Relaxed surfaces of SrIrO3 (Pnma)

Miller indices refer to the conventional cell with roughly a = 5.7 Å, b = 7.9 Å, c = 5.6 Å. A slab's termination, or an adsorbate's site, needn't be the most stable one. Unless it was free, the lattice is the bulk crystal's, which may come from another functional.

A (010) slab (8 Ir, 24 O and 8 Sr atoms, net moment 11.4 μB), relaxed in r2SCAN with the first 20 atoms held:
40
Lattice="5.5806 0 0 0 5.5941 0 0 0 29.498" pbc="T T F"
O 0.211 0.04 6.398
O 2.579 2.837 6.398
Sr 0.059 2.605 6.565
Sr 2.732 5.402 6.565
O 3.902 1.118 8.153
O 4.468 3.915 8.153
Ir 5.574 0.003 8.388
Ir 2.797 2.8 8.388
O 1.111 1.687 8.609
O 1.679 4.484 8.609
Sr 2.752 0.213 10.391
O 3.21 2.727 10.391
Sr 0.038 3.01 10.391
O 5.161 5.524 10.391
O 1.16 1.633 12.059
O 1.63 4.43 12.059
Ir 0 0 12.362
Ir 2.79 2.797 12.362
O 3.95 1.164 12.665
O 4.421 3.961 12.665
O 0.413 0.069 14.319
O 2.378 2.866 14.319
Sr 5.543 2.592 14.351
Sr 2.828 5.389 14.351
O 3.99 1.197 15.951
O 4.381 3.994 15.951
Ir 5.575 0.006 16.323
Ir 2.796 2.803 16.323
O 1.157 1.652 16.672
O 1.634 4.449 16.672
O 3.237 2.677 18.179
O 5.134 5.474 18.179
Sr 2.736 0.186 18.53
Sr 0.054 2.983 18.53
O 1.397 1.587 20.25
O 1.394 4.384 20.25
Ir 5.564 0.183 20.506
Ir 2.806 2.98 20.506
O 4.196 1.567 20.56
O 4.175 4.364 20.56

A (010) slab (8 Ir, 24 O and 8 Sr atoms, net moment 11.4 μB), relaxed in r2SCAN with the first 20 atoms held:
40
Lattice="5.5806 0 0 0 5.5941 0 0 0 29.498" pbc="T T F"
Ir 5.565 0.139 6.541
O 4.197 1.525 6.467
Ir 2.806 2.936 6.541
O 4.173 4.322 6.467
O 1.396 1.541 6.811
O 1.394 4.338 6.811
Sr 2.746 0.152 8.53
Sr 0.044 2.949 8.53
O 3.21 2.668 8.817
O 5.161 5.465 8.817
O 1.16 1.633 10.391
O 1.63 4.43 10.391
Ir 0 0 10.695
Ir 2.79 2.797 10.695
O 3.95 1.164 10.998
O 4.421 3.961 10.998
O 0.419 0.071 12.665
Sr 5.543 2.584 12.665
O 2.371 2.868 12.665
Sr 2.828 5.381 12.665
O 3.945 1.16 14.342
O 4.426 3.957 14.342
Ir 0.006 0.001 14.629
Ir 2.784 2.798 14.629
O 1.159 1.635 14.947
O 1.631 4.432 14.947
Sr 2.773 0.213 16.608
O 3.148 2.754 16.606
Sr 0.017 3.01 16.608
O 5.223 5.551 16.606
O 1.099 1.716 18.415
O 1.692 4.513 18.415
Ir 5.578 0.019 18.616
Ir 2.793 2.816 18.616
O 3.894 1.125 18.825
O 4.477 3.922 18.825
Sr 0.053 2.634 20.439
Sr 2.738 5.431 20.439
O 0.194 0.055 20.605
O 2.596 2.852 20.605

A (010) slab with H added as an adsorbate (1 H, 16 Ir, 48 O and 16 Sr atoms, net moment 21.1 μB), relaxed in r2SCAN with the first 40 atoms held:
81
Lattice="5.5806 5.5941 0 -5.5806 5.5941 0 0 0 29.498" pbc="T T F"
O 2.579 2.837 6.398
O -5.369 5.634 6.398
O 0.211 5.634 6.398
O 2.579 8.432 6.398
Sr 0.059 2.605 6.565
Sr -2.849 5.402 6.565
Sr 2.732 5.402 6.565
Sr 0.059 8.199 6.565
O -1.112 3.915 8.153
O -1.678 6.712 8.153
O 3.902 6.712 8.153
O -1.112 9.509 8.153
Ir -2.784 2.8 8.388
Ir -0.007 5.597 8.388
Ir 5.574 5.597 8.388
Ir -2.784 8.394 8.388
O 1.111 1.687 8.609
O -3.901 4.484 8.609
O 1.679 4.484 8.609
O 1.111 7.281 8.609
O -2.371 2.727 10.391
Sr 0.038 3.01 10.391
O -0.419 5.524 10.391
O 5.161 5.524 10.391
Sr -2.828 5.807 10.391
Sr 2.752 5.807 10.391
O -2.371 8.321 10.391
Sr 0.038 8.604 10.391
O 1.16 1.633 12.059
O -3.95 4.43 12.059
O 1.63 4.43 12.059
O 1.16 7.227 12.059
Ir 0 0 12.362
Ir -2.79 2.797 12.362
Ir 2.79 2.797 12.362
Ir 0 5.594 12.362
O -1.16 3.961 12.665
O -1.63 6.758 12.665
O 3.95 6.758 12.665
O -1.16 9.555 12.665
O 2.373 2.863 14.316
Sr -2.759 5.367 14.331
O 0.392 5.604 14.318
O -5.195 5.689 14.325
Sr -0.015 8.176 14.329
O 2.461 8.391 14.348
Sr -0.053 2.587 14.363
Sr 2.841 5.4 14.363
O -1.606 6.778 15.869
O -1.194 9.576 15.877
O -1.123 3.922 16.047
O 3.91 6.722 16.106
Ir -2.8 2.816 16.346
Ir -0.002 5.612 16.298
Ir -2.777 8.39 16.291
Ir -0.002 11.178 16.321
O -3.868 4.529 16.564
O 1.079 7.327 16.6
O 1.129 1.67 16.673
O 1.671 4.476 16.669
O 5.187 5.345 18.138
O -0.444 5.569 18.102
O -2.295 8.242 18.078
O -2.527 2.791 18.254
Sr 0.016 3.028 18.536
Sr -2.858 5.775 18.556
Sr 2.787 5.768 18.562
Sr 0.076 8.504 18.631
O 1.438 1.608 20.27
O 1.426 4.357 20.261
O -4.198 4.407 20.367
O 1.399 7.116 20.406
Ir 0.021 0.194 20.59
O -1.315 1.555 20.551
Ir -2.75 2.979 20.597
Ir 2.829 2.989 20.615
O -1.337 4.419 20.554
Ir 0.01 5.777 20.628
O 4.171 4.37 20.657
O -1.38 7.199 20.68
H -2.844 3.021 22.131

A (010) slab (16 Ir, 48 O and 16 Sr atoms, net moment 21.3 μB), relaxed in r2SCAN with the first 40 atoms held:
80
Lattice="5.5806 5.5941 0 -5.5806 5.5941 0 0 0 29.498" pbc="T T F"
O 2.579 2.837 6.398
O -5.369 5.634 6.398
O 0.211 5.634 6.398
O 2.579 8.432 6.398
Sr 0.059 2.605 6.565
Sr -2.849 5.402 6.565
Sr 2.732 5.402 6.565
Sr 0.059 8.199 6.565
O -1.112 3.915 8.153
O -1.678 6.712 8.153
O 3.902 6.712 8.153
O -1.112 9.509 8.153
Ir -2.784 2.8 8.388
Ir -0.007 5.597 8.388
Ir 5.574 5.597 8.388
Ir -2.784 8.394 8.388
O 1.111 1.687 8.609
O -3.901 4.484 8.609
O 1.679 4.484 8.609
O 1.111 7.281 8.609
O -2.371 2.727 10.391
Sr 0.038 3.01 10.391
O -0.419 5.524 10.391
O 5.161 5.524 10.391
Sr -2.828 5.807 10.391
Sr 2.752 5.807 10.391
O -2.371 8.321 10.391
Sr 0.038 8.604 10.391
O 1.16 1.633 12.059
O -3.95 4.43 12.059
O 1.63 4.43 12.059
O 1.16 7.227 12.059
Ir 0 0 12.362
Ir -2.79 2.797 12.362
Ir 2.79 2.797 12.362
Ir 0 5.594 12.362
O -1.16 3.961 12.665
O -1.63 6.758 12.665
O 3.95 6.758 12.665
O -1.16 9.555 12.665
O 2.389 2.851 14.319
Sr -2.764 5.372 14.341
O 0.391 5.626 14.323
O -5.193 5.663 14.326
Sr -0.033 8.174 14.338
O 2.379 8.454 14.332
Sr -0.052 2.591 14.357
Sr 2.834 5.395 14.352
O -1.618 6.768 15.915
O -1.18 9.577 15.904
O -1.191 3.982 15.964
O 3.969 6.787 15.966
Ir -0.008 0.008 16.317
Ir 2.8 2.807 16.298
Ir -0.006 5.606 16.308
Ir -2.787 2.814 16.352
O 1.117 1.689 16.662
O -3.923 4.479 16.701
O 1.68 4.491 16.653
O 1.134 7.276 16.68
O 5.126 5.438 18.121
O -0.446 5.5 18.108
O -2.317 8.273 18.093
O -2.368 2.687 18.239
Sr 0.058 3.024 18.597
Sr -2.843 5.827 18.599
Sr 2.741 5.803 18.598
Sr 0.065 8.601 18.613
O 1.439 1.656 20.332
O 1.409 4.414 20.334
O -4.219 4.469 20.44
O 1.381 7.192 20.457
Ir 0.003 0.26 20.645
O -1.326 1.627 20.631
Ir -2.764 3.051 20.572
O -1.365 4.491 20.607
Ir 2.822 3.055 20.663
O 4.158 4.444 20.697
Ir -0.007 5.848 20.655
O -1.389 7.273 20.699
